Relaxed structures: TaPt8

Films of TaPt8 with (110) faces were cut to different thicknesses. Each has the bulk's composition, and bare surfaces. Indices refer to the conventional cell of the ordered crystal (I4/mmm). On the cubic axes of the simpler crystal in which Ta and Pt aren't told apart, (110) is of the type {100}. The in-plane lattice was held at the bulk's, and all atoms relaxed.

The (110) surface of TaPt8 (I4/mmm), 5.9 Å film, relaxed in r2SCAN:
9
Lattice="6.2588 0.0037 0 -1.2352 3.7294 0 0 0 16.8987" pbc="T T F"
Pt 0 0 6.512
Pt 3.775 1.25 6.588
Pt 1.249 2.483 6.588
Pt 1.815 0.601 8.449
Ta -0.618 1.865 8.449
Pt 3.208 3.132 8.449
Pt 3.775 1.25 10.31
Pt 1.249 2.483 10.31
Pt 0 0 10.387

The (110) surface of TaPt8 (I4/mmm), 5.9 Å film, relaxed in PBEsol:
9
Lattice="6.2221 0 0 -1.2301 3.7141 0 0 0 16.8987" pbc="T T F"
Pt 0 0 6.528
Pt 3.747 1.241 6.594
Pt 1.245 2.473 6.594
Pt 1.812 0.6 8.449
Ta -0.615 1.857 8.449
Pt 3.18 3.114 8.449
Pt 3.747 1.241 10.305
Pt 1.245 2.473 10.305
Pt 0 0 10.371

The (110) surface of TaPt8 (I4/mmm), 11.8 Å film, relaxed in r2SCAN:
18
Lattice="6.2588 0.0037 0 -1.2352 3.7294 0 0 0 22.8053" pbc="T T F"
Pt 0 0 6.495
Pt 3.762 1.246 6.574
Pt 1.262 2.487 6.574
Ta -0.618 1.865 8.357
Pt 1.829 0.606 8.457
Pt 3.195 3.127 8.457
Pt 0 0 10.362
Pt 3.791 1.256 10.399
Pt 1.232 2.477 10.399
Pt 1.85 0.613 12.407
Pt -0.618 1.865 12.443
Pt 3.174 3.12 12.407
Pt 3.812 1.263 14.348
Pt 1.211 2.47 14.348
Ta 0 0 14.449
Pt 1.88 0.623 16.231
Pt 3.144 3.111 16.231
Pt -0.618 1.865 16.311

The (110) surface of TaPt8 (I4/mmm), 11.8 Å film, relaxed in PBEsol:
18
Lattice="6.2221 0 0 -1.2301 3.7141 0 0 0 22.8053" pbc="T T F"
Pt 0 0 6.53
Pt 3.735 1.237 6.598
Pt 1.257 2.477 6.598
Ta -0.615 1.857 8.382
Pt 1.823 0.604 8.473
Pt 3.169 3.11 8.473
Pt 0 0 10.374
Pt 3.765 1.247 10.405
Pt 1.227 2.467 10.405
Pt 1.842 0.61 12.4
Pt -0.615 1.857 12.432
Pt 3.15 3.104 12.4
Pt 3.784 1.253 14.332
Pt 1.208 2.461 14.332
Ta 0 0 14.424
Pt 1.872 0.62 16.207
Pt 3.12 3.094 16.207
Pt -0.615 1.857 16.276

The (110) surface of TaPt8 (I4/mmm), 17.7 Å film, relaxed in r2SCAN:
27
Lattice="6.2588 0.0037 0 -1.2352 3.7294 0 0 0 28.7119" pbc="T T F"
Pt 0 0 6.475
Pt 3.76 1.245 6.557
Pt 1.264 2.488 6.557
Ta -0.618 1.865 8.336
Pt 1.827 0.605 8.44
Pt 3.197 3.128 8.44
Pt 0 0 10.347
Pt 3.79 1.255 10.381
Pt 1.234 2.478 10.381
Pt 1.857 0.615 12.396
Pt -0.618 1.865 12.432
Pt 3.166 3.118 12.396
Ta 0 0 14.356
Pt 3.81 1.262 14.356
Pt 1.213 2.471 14.356
Pt 1.857 0.615 16.316
Pt -0.618 1.865 16.28
Pt 3.166 3.118 16.316
Pt 3.79 1.255 18.331
Pt 1.234 2.478 18.331
Pt 0 0 18.364
Pt 1.827 0.605 20.271
Pt 3.197 3.128 20.271
Ta -0.618 1.865 20.376
Pt 0 0 22.237
Pt 3.76 1.245 22.155
Pt 1.264 2.488 22.155

The (110) surface of TaPt8 (I4/mmm), 17.7 Å film, relaxed in PBEsol:
27
Lattice="6.2221 0 0 -1.2301 3.7141 0 0 0 28.7119" pbc="T T F"
Pt 0 0 6.528
Pt 3.734 1.237 6.599
Pt 1.258 2.478 6.599
Ta -0.615 1.857 8.379
Pt 1.822 0.603 8.474
Pt 3.17 3.111 8.474
Pt 0 0 10.375
Pt 3.764 1.247 10.406
Pt 1.228 2.467 10.406
Pt 1.849 0.612 12.406
Pt -0.615 1.857 12.437
Pt 3.143 3.102 12.406
Ta 0 0 14.356
Pt 3.783 1.253 14.356
Pt 1.209 2.461 14.356
Pt 1.849 0.612 16.306
Pt -0.615 1.857 16.274
Pt 3.143 3.102 16.306
Pt 0 0 18.336
Pt 3.764 1.247 18.306
Pt 1.228 2.467 18.306
Pt 1.822 0.603 20.238
Pt 3.17 3.111 20.238
Ta -0.615 1.857 20.333
Pt 3.734 1.237 22.113
Pt 1.258 2.478 22.113
Pt 0 0 22.183
